Relaxed structures: Pbam Ru5Si3(010) on P4/nmm ZrSiS(001)

5 cells of Ru5Si3(010) on 8 of ZrSiS(001), with [100] along [110]; the film is strained by −0.2% and −4.2% in the plane and +2.5% along its normal. The learned potential PET-MAD placed the film on the substrate, for up to three pairs of terminations. DFT then relaxed up to 6 Å on each side of the interface, with the rest of the substrate held and the rest of the film rigid, and the same atoms of each slab alone.

The strained slab of Pbam Ru5Si3(010) alone (75 Ru and 45 Si atoms), relaxed in r2SCAN+rVV10:
120
Lattice="3.5438 3.5438 0 -14.1752 14.1752 0 0 0 26.88" pbc="T T F"
Ru -1.85 2.041 6.735
Si -0.074 3.817 6.662
Ru -4.685 4.876 6.735
Si -2.909 6.652 6.662
Ru -7.52 7.711 6.735
Si -5.744 9.487 6.662
Ru -10.355 10.546 6.735
Si -8.579 12.322 6.662
Ru -13.19 13.381 6.735
Si -11.414 15.157 6.662
Si 2.481 3.536 7.703
Si -0.355 6.371 7.703
Si -3.19 9.207 7.703
Si -6.025 12.041 7.703
Si -8.86 14.877 7.703
Ru 0.729 1.785 7.801
Ru -2.106 4.62 7.801
Ru -4.941 7.455 7.801
Ru -7.776 10.29 7.801
Ru -10.611 13.125 7.801
Ru 0.493 4.383 8.935
Ru -2.343 7.218 8.935
Ru -5.178 10.053 8.935
Ru -8.013 12.888 8.935
Ru -10.848 15.723 8.935
Si -1.219 2.672 9.115
Si -4.054 5.508 9.115
Si -6.889 8.343 9.115
Si -9.724 11.178 9.115
Si -12.559 14.013 9.115
Ru -0.505 0.551 10.018
Ru -3.34 3.386 10.018
Ru -6.175 6.221 10.018
Ru -9.01 9.056 10.018
Ru -11.845 11.892 10.018
Ru 1.269 2.325 10.482
Ru -1.566 5.16 10.482
Ru -4.401 7.995 10.482
Ru -7.236 10.83 10.482
Ru -10.071 13.665 10.482
Si 0.541 4.432 11.483
Si -2.294 7.267 11.483
Si -5.129 10.102 11.483
Si -7.964 12.937 11.483
Si -10.799 15.772 11.483
Ru -1.296 2.595 11.646
Ru -4.131 5.43 11.646
Ru -6.967 8.265 11.646
Ru -9.802 11.1 11.646
Ru -12.637 13.935 11.646
Si 0.708 1.764 12.741
Ru 2.478 3.536 12.743
Si -2.127 4.599 12.741
Ru -0.357 6.371 12.743
Si -4.962 7.434 12.741
Ru -3.192 9.206 12.743
Si -7.797 10.269 12.741
Ru -6.027 12.041 12.743
Si -10.632 13.104 12.741
Ru -8.862 14.876 12.743
Ru -0.129 3.752 13.851
Ru -2.964 6.587 13.851
Ru -5.799 9.422 13.851
Ru -8.634 12.257 13.851
Ru -11.469 15.092 13.851
Si 1.561 5.445 14.094
Si -1.274 8.28 14.094
Si -4.109 11.115 14.094
Si -6.944 13.95 14.094
Si -9.779 16.785 14.094
Ru 0.165 1.21 15.01
Ru -2.67 4.045 15.01
Ru -5.505 6.88 15.01
Ru -8.34 9.715 15.01
Ru -11.175 12.55 15.01
Ru 1.942 2.993 15.483
Ru -0.893 5.828 15.483
Ru -3.728 8.663 15.483
Ru -6.563 11.498 15.483
Ru -9.398 14.333 15.483
Si -0.235 3.648 16.336
Si -3.07 6.483 16.336
Si -5.905 9.318 16.336
Si -8.74 12.153 16.336
Si -11.575 14.988 16.336
Ru -1.922 1.962 16.705
Ru -4.757 4.796 16.705
Ru -7.592 7.632 16.705
Ru -10.427 10.467 16.705
Ru -13.262 13.302 16.705
Ru 0.742 1.791 17.695
Si 2.503 3.55 17.73
Ru -2.093 4.626 17.695
Si -0.332 6.385 17.73
Ru -4.928 7.461 17.695
Si -3.167 9.22 17.73
Ru -7.763 10.296 17.695
Si -6.003 12.055 17.73
Ru -10.598 13.131 17.695
Si -8.838 14.89 17.73
Ru 0.431 4.314 19.011
Ru -2.404 7.149 19.011
Ru -5.239 9.984 19.011
Ru -8.074 12.819 19.011
Ru -10.909 15.654 19.011
Si -1.278 2.606 19.055
Si -4.113 5.441 19.055
Si -6.948 8.276 19.055
Si -9.783 11.111 19.055
Si -12.618 13.946 19.055
Ru 2.998 4.044 19.989
Ru 0.163 6.879 19.989
Ru -2.672 9.714 19.989
Ru -5.507 12.549 19.989
Ru -8.342 15.385 19.989
Ru 1.192 2.243 20.201
Ru -1.643 5.077 20.201
Ru -4.478 7.913 20.201
Ru -7.313 10.748 20.201
Ru -10.149 13.583 20.201
